Relaxed structures from a DFT study of Sb substituting for Si at the coincidence interface of Si-terminated CoSi2(111) with N-terminated WC-type TaN(0001)

They can include metastable forms and reference structures, such as a clean host or a free molecule. Learned potentials proposed many of the starting structures, and made any amorphous part.

A periodic cell (Co35N48SbSi69Ta36), relaxed in r2SCAN with the first 45 atoms held:
189
Lattice="9.3964 3.255 0 -7.5171 6.51 0 -0.7754 0.2275 25.0582" pbc="T T T"
Ta 1.243 6.477 20.294
Ta -1.62 7.061 20.345
Ta -4.402 7.584 20.32
Ta 0.317 9.251 20.282
Ta 0.34 1.654 20.4
Ta -2.516 2.176 20.389
Ta 5.021 3.206 20.403
Ta 2.19 3.766 20.399
Ta -0.641 4.386 20.411
Ta -3.502 4.877 20.402
Ta -6.312 5.417 20.385
Ta 4.037 5.917 20.4
N -1.221 1.073 21.616
N 5.325 4.849 21.649
N 1.466 8.096 21.562
N -2.223 3.815 21.657
N -5.101 4.271 21.656
N -0.349 6.086 21.668
N -5.903 7.038 21.727
N -1.121 8.677 21.718
N 3.455 2.626 21.77
N 0.604 3.313 21.799
N 2.375 5.402 21.755
N -3.159 6.54 21.75
Si 0.085 7.573 22.545
Si -4.241 7.507 22.83
Si 1.646 4.193 22.98
Si -0.588 0.895 23.198
Si -2.207 4.074 23.346
Si 5.314 4.475 23.313
Si 3.679 7.435 23.266
Co -2.213 6.383 23.612
Co -6.064 6.495 23.664
Co 6.92 2.899 23.793
Co 3.489 3.047 23.754
Co 1.75 6.306 23.801
Co -0.223 3.015 23.899
Co -4.011 3.235 24.411
Si -0.274 5.268 24.539
Si -4.089 5.486 24.519
Si 1.522 8.485 24.531
Si -2.158 1.924 24.7
Si 1.625 2.029 24.684
Si 3.479 5.184 24.723
Si -2.314 8.387 24.719
Si -1.382 6.023 0.98
Si 2.345 6.042 1.029
Si -5.21 6.061 0.987
Si 0.414 9.249 1.043
Si 0.473 2.773 1.104
Si 4.207 2.785 1.09
Si 6.073 5.921 1.453
Co -3.291 4.906 1.688
Co 0.459 4.954 1.772
Co 2.328 8.215 1.758
Co -1.399 1.631 1.893
Co 2.352 1.667 1.856
Co 4.164 4.914 1.927
Co -1.458 8.158 1.864
Si 0.486 0.585 2.64
Si 2.291 3.834 2.643
Si -1.39 3.854 2.617
Si -3.317 7.059 2.608
Si 0.46 7.111 2.569
Si 4.18 7.14 2.615
Si 6.081 3.784 2.69
Si 2.325 1.673 4.148
Si -3.295 4.913 4.069
Si 0.456 4.922 4.099
Si 2.351 8.204 4.099
Si -1.427 1.639 4.184
Si 4.189 4.922 4.202
Si -1.44 8.182 4.157
Co 0.485 7.107 4.839
Co -1.419 3.809 4.9
Co 2.302 3.828 4.938
Co -3.333 7.078 4.887
Co 4.23 7.122 4.897
Co 0.466 0.59 4.952
Co 6.067 3.844 4.97
Si -1.405 6.014 5.521
Si 2.343 6.025 5.643
Si 0.453 2.741 5.742
Si 4.194 2.751 5.696
Si -5.197 6.008 5.721
Si 6.086 6.011 5.72
Si 0.447 9.262 5.652
Si -3.332 7.141 7.142
Si 0.506 7.143 7.118
Si 0.429 0.581 7.226
Si -1.398 3.767 7.169
Si 2.329 3.828 7.194
Si 6.073 3.85 7.244
Si 4.192 7.09 7.166
Co -1.39 6.049 7.753
Co 4.175 2.751 8.035
Co 2.365 6.01 7.951
Co 0.449 9.276 7.954
Co -3.331 2.779 8.115
Co -5.221 5.977 8.13
Co 0.456 2.748 8.192
Si -3.211 4.995 8.309
Si 0.45 4.998 8.463
Si 2.308 1.615 8.677
Si -1.402 8.12 8.687
Si -1.456 1.627 8.827
Si 4.171 4.95 8.763
Si 2.248 8.105 8.818
Si -1.473 5.833 10.025
Si 2.256 5.825 10.241
Si 0.366 9.187 10.165
Co -3.511 4.76 10.406
Si 5.996 5.734 10.372
Si -5.478 6.012 10.392
Si 0.545 2.258 10.465
Sb 4.117 2.68 10.5
Co 0.354 4.46 10.571
Co -1.31 7.939 11.049
Co -1.476 1.448 11.148
Co 1.927 7.902 11.178
Co 4.099 5.019 11.442
Si -1.722 3.772 11.568
Si -3.226 6.603 11.596
Si 4.14 7.212 11.638
Co 2.351 1.386 11.686
Si 0.218 6.371 11.691
Si 6.178 3.686 12.087
Si 1.857 3.838 12.215
Si -7.47 6.593 12.27
N -1.236 1.046 13.144
N -1.272 8.745 13.105
N 3.209 2.704 13.223
N -2.148 3.812 13.246
N 5.302 4.78 13.156
N 2.459 5.262 13.217
N -6.08 7.074 13.219
N 1.602 8.241 13.167
N -5.031 4.319 13.293
N -0.293 5.999 13.284
N -3.143 6.474 13.283
N 0.643 3.292 13.386
Ta -2.522 2.164 14.516
Ta 4.928 3.208 14.534
Ta -3.461 4.86 14.539
Ta 4.059 5.908 14.522
Ta 1.276 6.535 14.518
Ta -1.583 7.081 14.519
Ta -4.446 7.583 14.535
Ta 0.279 9.212 14.533
Ta 0.277 1.669 14.607
Ta -0.635 4.365 14.572
Ta -6.261 5.404 14.575
Ta 2.166 3.782 14.712
N -1.287 1.09 16.026
N -2.213 3.787 16.019
N -5.027 4.312 16.019
N 5.299 4.862 16.01
N -0.322 5.983 16.009
N -3.153 6.501 16.002
N -5.98 7.055 16.041
N 1.553 8.138 16.01
N -1.284 8.681 16.004
N 3.424 2.68 16.061
N 0.592 3.259 16.099
N 2.504 5.435 16.051
Ta 1.235 6.509 17.438
Ta -1.59 7.048 17.436
Ta 0.291 9.224 17.431
Ta 0.287 1.627 17.488
Ta -2.53 2.17 17.461
Ta 4.995 3.248 17.463
Ta 2.174 3.792 17.511
Ta -0.658 4.343 17.482
Ta -3.468 4.87 17.462
Ta -6.281 5.416 17.459
Ta 4.06 5.957 17.469
Ta -4.406 7.578 17.456
N 1.549 8.133 18.846
N -1.264 1.104 18.886
N 3.442 2.703 18.907
N 0.604 3.268 18.93
N -2.218 3.806 18.921
N -5.044 4.326 18.912
N 5.311 4.864 18.915
N 2.493 5.409 18.896
N -0.343 5.976 18.873
N -3.157 6.493 18.883
N -5.979 7.042 18.901
N -1.27 8.673 18.867

A periodic cell (Co35N48SbSi69Ta36), relaxed in r2SCAN with the first 45 atoms held:
189
Lattice="9.3964 3.255 0 -7.5171 6.51 0 -0.7754 0.2275 25.0582" pbc="T T T"
Ta 1.243 6.477 20.294
Ta -1.62 7.061 20.345
Ta -4.402 7.584 20.32
Ta 0.317 9.251 20.282
Ta 0.34 1.654 20.4
Ta -2.516 2.176 20.389
Ta 5.021 3.206 20.403
Ta 2.19 3.766 20.399
Ta -0.641 4.386 20.411
Ta -3.502 4.877 20.402
Ta -6.312 5.417 20.385
Ta 4.037 5.917 20.4
N -1.221 1.073 21.616
N 5.325 4.849 21.649
N 1.466 8.096 21.562
N -2.223 3.815 21.657
N -5.101 4.271 21.656
N -0.349 6.086 21.668
N -5.903 7.038 21.727
N -1.121 8.677 21.718
N 3.455 2.626 21.77
N 0.604 3.313 21.799
N 2.375 5.402 21.755
N -3.159 6.54 21.75
Si 0.085 7.573 22.545
Si -4.241 7.507 22.83
Si 1.646 4.193 22.98
Si -0.588 0.895 23.198
Si -2.207 4.074 23.346
Si 5.314 4.475 23.313
Si 3.679 7.435 23.266
Co -2.213 6.383 23.612
Co -6.064 6.495 23.664
Co 6.92 2.899 23.793
Co 3.489 3.047 23.754
Co 1.75 6.306 23.801
Co -0.223 3.015 23.899
Co -4.011 3.235 24.411
Si -0.274 5.268 24.539
Si -4.089 5.486 24.519
Si 1.522 8.485 24.531
Si -2.158 1.924 24.7
Si 1.625 2.029 24.684
Si 3.479 5.184 24.723
Si -2.314 8.387 24.719
Si -5.221 6.046 0.988
Si -1.391 6.009 0.984
Si 2.335 6.02 1.032
Si 0.405 9.232 1.047
Si 0.465 2.754 1.107
Si 4.202 2.768 1.094
Si 6.057 5.9 1.452
Co -3.306 4.889 1.688
Co 0.447 4.934 1.779
Co 2.317 8.19 1.756
Co -1.411 1.614 1.896
Co 2.345 1.648 1.861
Co 4.151 4.892 1.933
Co -1.466 8.138 1.871
Si 0.474 0.558 2.631
Si -1.407 3.837 2.617
Si 2.278 3.812 2.647
Si -3.326 7.037 2.622
Si 0.449 7.087 2.587
Si 4.166 7.116 2.623
Si 6.07 3.762 2.698
Si -3.324 4.885 4.08
Si 0.432 4.885 4.112
Si 2.322 8.149 4.098
Si -1.446 1.6 4.193
Si 2.307 1.631 4.159
Si 4.172 4.884 4.213
Si -1.453 8.14 4.17
Co 0.445 0.52 4.931
Co -1.456 3.781 4.898
Co 2.288 3.792 4.939
Co -3.344 7.045 4.909
Co 0.463 7.06 4.866
Co 4.195 7.08 4.909
Co 6.048 3.801 4.979
Si -1.423 5.973 5.574
Si 0.425 2.688 5.69
Si 4.168 2.716 5.723
Si -5.211 5.962 5.732
Si 2.314 5.97 5.687
Si 6.053 5.971 5.726
Si 0.424 9.211 5.673
Si 0.416 0.469 7.207
Si -1.42 3.719 7.171
Si 2.284 3.773 7.21
Si 4.134 7.029 7.188
Si -3.329 7.096 7.165
Si 0.477 7.057 7.162
Si 6.022 3.792 7.252
Co -1.401 5.985 7.829
Co 0.422 2.62 8.002
Co 2.317 5.927 8.016
Co 0.405 9.198 7.975
Co 4.145 2.716 8.095
Co -5.217 5.923 8.133
Co 5.992 5.975 8.101
Si -3.23 4.926 8.318
Si 0.41 4.867 8.634
Si 2.35 1.571 8.698
Si -1.487 8.104 8.744
Si -1.551 1.553 8.776
Si 2.236 8.075 8.819
Si 4.106 4.848 8.904
Si -1.526 5.902 10.099
Si 0.294 9.122 10.211
Si 2.208 5.866 10.307
Si 4.083 2.706 10.406
Co -3.551 4.76 10.411
Si 5.969 5.732 10.351
Si -5.464 6.049 10.404
Sb 0.477 2.396 10.463
Co 0.273 4.742 10.858
Co 2.042 8.007 11.136
Co -1.548 8.05 11.052
Co -1.619 1.396 11.178
Co 4.071 4.963 11.391
Co 2.508 1.545 11.631
Si -1.821 3.812 11.573
Si -3.29 6.648 11.598
Si 4.141 7.204 11.641
Si 0.171 6.778 11.702
Si 5.953 3.648 11.973
Si 2.044 3.866 12.226
Si -7.488 6.6 12.316
N 1.594 8.239 13.147
N -1.308 8.759 13.101
N -1.214 1.068 13.159
N 3.248 2.722 13.24
N 5.278 4.785 13.163
N -0.255 6.057 13.225
N -6.062 7.092 13.191
N 0.688 3.336 13.329
N -2.157 3.825 13.255
N -5.026 4.317 13.296
N 2.489 5.298 13.264
N -3.154 6.47 13.286
Ta -2.515 2.165 14.502
Ta 4.94 3.22 14.545
Ta -0.619 4.385 14.538
Ta -3.456 4.867 14.545
Ta 4.067 5.923 14.535
Ta 1.287 6.542 14.522
Ta -1.586 7.084 14.501
Ta -4.441 7.595 14.53
Ta 0.274 9.228 14.522
Ta 0.291 1.691 14.583
Ta -6.256 5.421 14.569
Ta 2.174 3.798 14.718
N -1.28 1.099 16.013
N -2.202 3.794 16.009
N -5.024 4.324 16.023
N 5.309 4.871 16.015
N -0.318 5.988 16
N -3.151 6.509 16
N -5.976 7.066 16.033
N 1.557 8.15 16.007
N -1.278 8.683 15.999
N 3.431 2.687 16.067
N 0.596 3.273 16.084
N 2.508 5.443 16.064
Ta 1.237 6.516 17.438
Ta -1.587 7.052 17.431
Ta 0.295 9.231 17.426
Ta 0.29 1.635 17.478
Ta -2.524 2.176 17.456
Ta 4.999 3.253 17.465
Ta 2.177 3.798 17.512
Ta -0.654 4.35 17.471
Ta -3.464 4.876 17.461
Ta -6.279 5.424 17.456
Ta 4.064 5.964 17.474
Ta -4.403 7.584 17.455
N 1.551 8.138 18.845
N -1.261 1.107 18.883
N 3.443 2.706 18.907
N 0.605 3.271 18.927
N -2.214 3.809 18.918
N -5.042 4.331 18.911
N 5.314 4.868 18.914
N 2.494 5.413 18.896
N -0.341 5.978 18.869
N -3.155 6.496 18.881
N -5.979 7.046 18.898
N -1.267 8.675 18.866

A periodic cell (Co35N48SbSi69Ta36), relaxed in r2SCAN with the first 45 atoms held:
189
Lattice="9.3964 3.255 0 -7.5171 6.51 0 -0.7754 0.2275 25.0582" pbc="T T T"
Ta 1.243 6.477 20.294
Ta -1.62 7.061 20.345
Ta -4.402 7.584 20.32
Ta 0.317 9.251 20.282
Ta 0.34 1.654 20.4
Ta -2.516 2.176 20.389
Ta 5.021 3.206 20.403
Ta 2.19 3.766 20.399
Ta -0.641 4.386 20.411
Ta -3.502 4.877 20.402
Ta -6.312 5.417 20.385
Ta 4.037 5.917 20.4
N -1.221 1.073 21.616
N 5.325 4.849 21.649
N 1.466 8.096 21.562
N -2.223 3.815 21.657
N -5.101 4.271 21.656
N -0.349 6.086 21.668
N -5.903 7.038 21.727
N -1.121 8.677 21.718
N 3.455 2.626 21.77
N 0.604 3.313 21.799
N 2.375 5.402 21.755
N -3.159 6.54 21.75
Si 0.085 7.573 22.545
Si -4.241 7.507 22.83
Si 1.646 4.193 22.98
Si -0.588 0.895 23.198
Si -2.207 4.074 23.346
Si 5.314 4.475 23.313
Si 3.679 7.435 23.266
Co -2.213 6.383 23.612
Co -6.064 6.495 23.664
Co 6.92 2.899 23.793
Co 3.489 3.047 23.754
Co 1.75 6.306 23.801
Co -0.223 3.015 23.899
Co -4.011 3.235 24.411
Si -0.274 5.268 24.539
Si -4.089 5.486 24.519
Si 1.522 8.485 24.531
Si -2.158 1.924 24.7
Si 1.625 2.029 24.684
Si 3.479 5.184 24.723
Si -2.314 8.387 24.719
Si -1.395 6.035 0.983
Si -5.223 6.074 0.986
Si 2.329 6.055 1.028
Si 0.4 9.265 1.044
Si 0.458 2.79 1.102
Si 4.195 2.797 1.089
Si 6.039 5.943 1.454
Co -3.31 4.926 1.693
Co 0.441 4.969 1.777
Co 2.311 8.231 1.757
Co -1.429 1.657 1.885
Co 2.335 1.683 1.855
Co 4.141 4.925 1.929
Co -1.47 8.175 1.864
Si 0.459 0.608 2.62
Si -1.415 3.877 2.623
Si 2.269 3.851 2.649
Si -3.335 7.082 2.6
Si 0.444 7.128 2.571
Si 4.155 7.157 2.615
Si 6.058 3.804 2.693
Si 2.29 1.704 4.148
Si -3.329 4.948 4.072
Si 0.422 4.948 4.106
Si 2.315 8.239 4.099
Si -1.482 1.684 4.177
Si 4.154 4.95 4.204
Si -1.463 8.219 4.159
Co 0.451 7.136 4.841
Co 0.404 0.645 4.92
Co -1.465 3.846 4.91
Co 2.269 3.854 4.946
Co -3.353 7.122 4.875
Co 4.198 7.151 4.895
Co 6.028 3.879 4.979
Si -1.445 6.048 5.529
Si 2.313 6.057 5.635
Si 4.161 2.786 5.713
Si 6.043 6.044 5.746
Si -5.242 6.059 5.657
Si 0.411 9.3 5.652
Si 0.401 2.791 5.752
Si -3.395 7.187 7.138
Si 0.448 7.172 7.108
Si 0.344 0.67 7.2
Si -1.482 3.83 7.185
Si 2.302 3.866 7.202
Si 4.16 7.146 7.171
Si 6.023 3.9 7.26
Co -1.471 6.104 7.765
Co 2.348 6.027 7.938
Co -5.309 6.098 7.949
Co 0.391 9.304 7.957
Co 4.15 2.792 8.087
Co -3.381 2.815 8.156
Co 0.382 2.823 8.201
Si -3.331 5.054 8.384
Si 0.396 5.062 8.419
Si 2.286 1.765 8.675
Si 2.185 8.118 8.723
Si -1.487 8.178 8.737
Si -1.489 1.647 8.85
Si 4.136 4.919 8.883
Si -1.493 5.894 10.029
Si 2.238 5.86 10.222
Si 0.348 9.162 10.175
Si 4.2 2.705 10.379
Si 6.021 5.721 10.406
Sb -5.441 6.122 10.396
Si 0.485 2.354 10.5
Co 0.319 4.562 10.526
Co -3.392 4.721 10.516
Co -1.406 8.022 11.057
Co -1.479 1.401 11.194
Co 1.948 7.899 11.175
Co 4.092 4.905 11.379
Si -1.629 3.737 11.586
Si -3.137 6.714 11.643
Co 2.594 1.782 11.658
Si 0.184 6.464 11.678
Si 4.197 7.093 11.658
Si 6.029 3.64 11.981
Si 1.724 3.941 12.15
Si -7.502 6.601 12.346
N -1.279 8.744 13.102
N -1.227 1.058 13.189
N 5.292 4.759 13.152
N 2.451 5.239 13.202
N -6.074 7.08 13.214
N 1.604 8.239 13.157
N 3.304 2.655 13.286
N -2.119 3.799 13.251
N -5.025 4.297 13.288
N -0.285 6.012 13.274
N -3.139 6.455 13.311
N 0.65 3.283 13.381
Ta -2.519 2.151 14.509
Ta 4.944 3.2 14.539
Ta -3.45 4.841 14.543
Ta 4.062 5.894 14.518
Ta 1.284 6.532 14.516
Ta -1.574 7.07 14.528
Ta -4.439 7.562 14.542
Ta 0.277 9.207 14.536
Ta 0.289 1.664 14.612
Ta -0.622 4.366 14.575
Ta -6.251 5.398 14.572
Ta 2.189 3.766 14.691
N -1.282 1.085 16.026
N -2.203 3.78 16.02
N -5.021 4.304 16.018
N 5.306 4.86 16.014
N 2.507 5.425 16.043
N -0.313 5.979 16.011
N -3.147 6.491 16.011
N -5.978 7.046 16.045
N 1.561 8.132 16.01
N -1.275 8.673 16.011
N 3.433 2.673 16.065
N 0.604 3.257 16.094
Ta 1.241 6.504 17.437
Ta -1.585 7.043 17.439
Ta 0.296 9.22 17.433
Ta 0.291 1.625 17.487
Ta -2.526 2.166 17.461
Ta 4.999 3.244 17.465
Ta 2.179 3.788 17.505
Ta -0.651 4.339 17.481
Ta -3.464 4.865 17.464
Ta -6.277 5.411 17.458
Ta 4.063 5.952 17.467
Ta -4.402 7.574 17.459
N 1.552 8.13 18.847
N -1.261 1.102 18.886
N 3.444 2.701 18.907
N 0.608 3.267 18.929
N -2.215 3.804 18.921
N -5.041 4.323 18.911
N 5.313 4.862 18.914
N 2.495 5.405 18.895
N -0.339 5.973 18.873
N -3.155 6.489 18.884
N -5.977 7.038 18.901
N -1.267 8.671 18.869

A periodic cell (Co35N48SbSi69Ta36), relaxed in r2SCAN with the first 45 atoms held:
189
Lattice="9.3964 3.255 0 -7.5171 6.51 0 -0.7754 0.2275 25.0582" pbc="T T T"
Ta 1.243 6.477 20.294
Ta -1.62 7.061 20.345
Ta -4.402 7.584 20.32
Ta 0.317 9.251 20.282
Ta 0.34 1.654 20.4
Ta -2.516 2.176 20.389
Ta 5.021 3.206 20.403
Ta 2.19 3.766 20.399
Ta -0.641 4.386 20.411
Ta -3.502 4.877 20.402
Ta -6.312 5.417 20.385
Ta 4.037 5.917 20.4
N -1.221 1.073 21.616
N 5.325 4.849 21.649
N 1.466 8.096 21.562
N -2.223 3.815 21.657
N -5.101 4.271 21.656
N -0.349 6.086 21.668
N -5.903 7.038 21.727
N -1.121 8.677 21.718
N 3.455 2.626 21.77
N 0.604 3.313 21.799
N 2.375 5.402 21.755
N -3.159 6.54 21.75
Si 0.085 7.573 22.545
Si -4.241 7.507 22.83
Si 1.646 4.193 22.98
Si -0.588 0.895 23.198
Si -2.207 4.074 23.346
Si 5.314 4.475 23.313
Si 3.679 7.435 23.266
Co -2.213 6.383 23.612
Co -6.064 6.495 23.664
Co 6.92 2.899 23.793
Co 3.489 3.047 23.754
Co 1.75 6.306 23.801
Co -0.223 3.015 23.899
Co -4.011 3.235 24.411
Si -0.274 5.268 24.539
Si -4.089 5.486 24.519
Si 1.522 8.485 24.531
Si -2.158 1.924 24.7
Si 1.625 2.029 24.684
Si 3.479 5.184 24.723
Si -2.314 8.387 24.719
Si -1.388 6.027 0.98
Si 2.337 6.048 1.029
Si -5.217 6.064 0.987
Si 0.404 9.254 1.044
Si 0.465 2.777 1.104
Si 4.198 2.79 1.091
Si 6.058 5.929 1.454
Co -3.297 4.915 1.691
Co 0.452 4.959 1.774
Co 2.318 8.223 1.759
Co -1.412 1.638 1.893
Co 2.341 1.67 1.86
Co 4.151 4.919 1.928
Co -1.469 8.164 1.863
Si 0.471 0.593 2.646
Si 2.28 3.838 2.646
Si -1.4 3.86 2.618
Si -3.328 7.067 2.613
Si 0.45 7.118 2.564
Si 4.169 7.149 2.613
Si 6.069 3.791 2.691
Si -3.31 4.927 4.069
Si 0.437 4.928 4.101
Si 2.332 8.218 4.1
Si -1.451 1.647 4.185
Si 2.302 1.677 4.152
Si 4.166 4.932 4.202
Si -1.462 8.197 4.158
Co 0.459 7.121 4.83
Co -1.439 3.816 4.904
Co 2.28 3.828 4.942
Co -3.351 7.093 4.896
Co 4.217 7.142 4.893
Co 0.439 0.602 4.965
Co 6.039 3.854 4.973
Si -1.425 6.025 5.513
Si 2.318 6.037 5.607
Si 4.166 2.758 5.717
Si -5.221 6.032 5.728
Si 6.065 6.022 5.718
Si 0.428 9.274 5.66
Si 0.427 2.746 5.758
Si 0.472 7.159 7.112
Si -1.436 3.775 7.172
Si 2.284 3.802 7.204
Si 6.059 3.845 7.233
Si 4.174 7.13 7.152
Si -3.393 7.177 7.168
Si 0.413 0.611 7.263
Co -1.435 6.08 7.738
Co 2.346 6.024 7.867
Co 0.398 9.281 7.968
Co -3.353 2.791 8.137
Co 4.133 2.759 8.099
Co -5.242 6.018 8.128
Co 0.421 2.756 8.216
Si -3.251 5.019 8.303
Si 0.376 4.997 8.417
Si 4.2 4.898 8.589
Si -1.488 8.151 8.729
Si 2.23 8.18 8.759
Si -1.484 1.62 8.859
Si 2.313 1.657 8.95
Si -1.563 5.88 10.018
Si 0.31 9.152 10.197
Sb 2.292 5.761 10.286
Si 4.155 2.72 10.404
Co -3.534 4.724 10.397
Si 5.949 5.695 10.401
Si -5.479 6.027 10.391
Si 0.435 2.333 10.509
Co 0.213 4.538 10.573
Co -1.49 8.006 11.044
Co -1.526 1.416 11.19
Co 1.997 8.011 11.163
Co 2.448 1.575 11.494
Si -1.754 3.761 11.567
Co 4.147 4.906 11.636
Si -3.297 6.644 11.588
Si 0.077 6.512 11.689
Si 4.214 7.212 11.669
Si 6.044 3.624 11.987
Si 1.836 3.755 12.212
Si -7.459 6.639 12.285
N -1.293 8.744 13.103
N -1.216 1.056 13.177
N 3.23 2.692 13.218
N 5.322 4.767 13.196
N 2.461 5.234 13.207
N -6.058 7.09 13.198
N 1.609 8.249 13.156
N -2.146 3.812 13.253
N -5.019 4.319 13.313
N -0.295 6.014 13.278
N -3.159 6.463 13.279
N 0.638 3.284 13.394
Ta -2.511 2.154 14.517
Ta 4.937 3.203 14.544
Ta -3.45 4.857 14.549
Ta 4.063 5.904 14.528
Ta 1.282 6.532 14.509
Ta -1.59 7.074 14.517
Ta -4.44 7.584 14.522
Ta 0.28 9.209 14.522
Ta 0.288 1.664 14.609
Ta -0.631 4.367 14.572
Ta -6.257 5.411 14.569
Ta 2.171 3.78 14.709
N -1.283 1.086 16.025
N -2.206 3.783 16.023
N -5.023 4.31 16.021
N 5.304 4.862 16.015
N 2.507 5.433 16.048
N -0.318 5.982 16.008
N -3.15 6.499 16.005
N -5.975 7.052 16.04
N 1.557 8.135 16.004
N -1.28 8.676 16.004
N 3.428 2.679 16.063
N 0.598 3.259 16.099
Ta 1.238 6.508 17.435
Ta -1.587 7.046 17.436
Ta 0.293 9.222 17.428
Ta 0.29 1.626 17.487
Ta -2.526 2.168 17.462
Ta 4.997 3.246 17.465
Ta 2.177 3.791 17.51
Ta -0.653 4.342 17.482
Ta -3.465 4.869 17.464
Ta -6.279 5.414 17.456
Ta 4.062 5.957 17.471
Ta -4.404 7.576 17.454
N 1.551 8.132 18.846
N -1.262 1.102 18.886
N 3.443 2.702 18.907
N 0.606 3.267 18.93
N -2.216 3.806 18.921
N -5.043 4.326 18.912
N 5.312 4.863 18.915
N 2.494 5.409 18.896
N -0.341 5.975 18.872
N -3.156 6.492 18.883
N -5.977 7.04 18.9
N -1.268 8.672 18.868

A periodic cell (Co35N48SbSi69Ta36), relaxed in r2SCAN with the first 45 atoms held:
189
Lattice="9.3964 3.255 0 -7.5171 6.51 0 -0.7754 0.2275 25.0582" pbc="T T T"
Ta 1.243 6.477 20.294
Ta -1.62 7.061 20.345
Ta -4.402 7.584 20.32
Ta 0.317 9.251 20.282
Ta 0.34 1.654 20.4
Ta -2.516 2.176 20.389
Ta 5.021 3.206 20.403
Ta 2.19 3.766 20.399
Ta -0.641 4.386 20.411
Ta -3.502 4.877 20.402
Ta -6.312 5.417 20.385
Ta 4.037 5.917 20.4
N -1.221 1.073 21.616
N 5.325 4.849 21.649
N 1.466 8.096 21.562
N -2.223 3.815 21.657
N -5.101 4.271 21.656
N -0.349 6.086 21.668
N -5.903 7.038 21.727
N -1.121 8.677 21.718
N 3.455 2.626 21.77
N 0.604 3.313 21.799
N 2.375 5.402 21.755
N -3.159 6.54 21.75
Si 0.085 7.573 22.545
Si -4.241 7.507 22.83
Si 1.646 4.193 22.98
Si -0.588 0.895 23.198
Si -2.207 4.074 23.346
Si 5.314 4.475 23.313
Si 3.679 7.435 23.266
Co -2.213 6.383 23.612
Co -6.064 6.495 23.664
Co 6.92 2.899 23.793
Co 3.489 3.047 23.754
Co 1.75 6.306 23.801
Co -0.223 3.015 23.899
Co -4.011 3.235 24.411
Si -0.274 5.268 24.539
Si -4.089 5.486 24.519
Si 1.522 8.485 24.531
Si -2.158 1.924 24.7
Si 1.625 2.029 24.684
Si 3.479 5.184 24.723
Si -2.314 8.387 24.719
Si -1.386 6.023 0.983
Si 2.341 6.043 1.031
Si -5.215 6.062 0.989
Si 0.409 9.25 1.046
Si 0.468 2.775 1.106
Si 4.203 2.785 1.092
Si 6.064 5.922 1.454
Co -3.297 4.908 1.69
Co 0.454 4.956 1.778
Co 2.323 8.216 1.762
Co -1.406 1.633 1.896
Co 2.345 1.668 1.858
Co 4.157 4.912 1.932
Co -1.462 8.159 1.867
Si 0.479 0.587 2.646
Si -1.397 3.856 2.622
Si -3.323 7.061 2.61
Si 0.455 7.113 2.579
Si 4.174 7.141 2.62
Si 2.284 3.834 2.65
Si 6.076 3.785 2.697
Si -3.307 4.917 4.074
Si 0.444 4.922 4.108
Si 2.341 8.206 4.106
Si -1.438 1.644 4.191
Si 2.312 1.673 4.154
Si 4.18 4.921 4.208
Si -1.447 8.184 4.164
Co -1.435 3.815 4.908
Co 2.29 3.824 4.946
Co -3.343 7.084 4.889
Co 0.477 7.108 4.853
Co 4.221 7.124 4.902
Co 0.452 0.593 4.96
Co 6.058 3.844 4.98
Si -1.415 6.019 5.539
Si 4.185 2.756 5.72
Si -5.209 6.009 5.739
Si 2.336 6.026 5.656
Si 6.071 6.009 5.737
Si 0.432 9.262 5.676
Si 0.433 2.745 5.768
Si -3.308 7.14 7.128
Si 0.498 7.137 7.135
Si 0.38 0.56 7.221
Si -1.439 3.785 7.173
Si 2.327 3.861 7.189
Si 4.183 7.072 7.172
Si 6.07 3.861 7.261
Co -1.405 6.062 7.78
Co 2.371 5.999 7.972
Co 0.427 9.256 7.99
Co -3.359 2.774 8.139
Co 4.225 2.786 8.079
Co -5.244 5.918 8.125
Co 0.353 2.787 8.196
Si -3.226 4.997 8.339
Si 0.437 5.018 8.473
Si -1.454 8.139 8.755
Si 2.23 8.092 8.836
Si -1.496 1.601 8.865
Si 4.152 4.894 8.889
Sb 2.316 1.655 9.017
Si -1.512 5.867 10.057
Si 0.333 9.134 10.214
Si 2.241 5.838 10.263
Co -3.511 4.738 10.434
Si 5.997 5.721 10.389
Si 4.247 2.729 10.482
Si -5.492 5.901 10.464
Si 0.301 2.403 10.607
Co 0.334 4.57 10.589
Co -1.444 7.98 11.068
Co -1.557 1.385 11.21
Co 1.984 7.924 11.19
Co 4.097 4.917 11.385
Co 2.423 1.521 11.591
Si -1.717 3.767 11.574
Si -3.274 6.66 11.595
Si 0.187 6.488 11.687
Si 4.155 7.126 11.661
Si 6.008 3.63 12.01
Si 1.886 3.843 12.192
Si -7.472 6.615 12.283
N -1.291 8.743 13.113
N -1.22 1.048 13.182
N 3.224 2.702 13.218
N -2.141 3.812 13.249
N 5.284 4.772 13.164
N 2.455 5.264 13.236
N -6.064 7.091 13.191
N 1.604 8.249 13.164
N -5.025 4.299 13.297
N -0.287 6.018 13.273
N -3.154 6.468 13.282
N 0.65 3.298 13.371
Ta -2.521 2.155 14.506
Ta 4.93 3.206 14.539
Ta -3.456 4.857 14.539
Ta 4.057 5.905 14.53
Ta 1.28 6.537 14.516
Ta -1.587 7.077 14.515
Ta -4.442 7.584 14.524
Ta 0.277 9.213 14.529
Ta 0.285 1.671 14.6
Ta -0.63 4.37 14.563
Ta -6.254 5.409 14.567
Ta 2.168 3.781 14.704
N -1.285 1.089 16.02
N -2.209 3.785 16.016
N -5.025 4.312 16.019
N 5.302 4.862 16.012
N -0.32 5.983 16.006
N -3.152 6.5 16.001
N -5.977 7.055 16.036
N 1.558 8.139 16.007
N -1.283 8.678 16.003
N 3.425 2.68 16.062
N 0.595 3.26 16.094
N 2.503 5.433 16.053
Ta 1.236 6.509 17.437
Ta -1.589 7.047 17.434
Ta 0.292 9.224 17.429
Ta 0.288 1.627 17.484
Ta -2.528 2.169 17.459
Ta 4.996 3.248 17.463
Ta 2.175 3.792 17.509
Ta -0.656 4.343 17.478
Ta -3.466 4.87 17.461
Ta -6.28 5.416 17.456
Ta 4.061 5.958 17.47
Ta -4.405 7.578 17.453
N 1.55 8.133 18.846
N -1.263 1.103 18.885
N 3.442 2.703 18.906
N 0.605 3.268 18.929
N -2.216 3.806 18.919
N -5.043 4.327 18.911
N 5.312 4.864 18.914
N 2.494 5.409 18.895
N -0.342 5.976 18.872
N -3.157 6.492 18.882
N -5.978 7.042 18.899
N -1.269 8.673 18.867
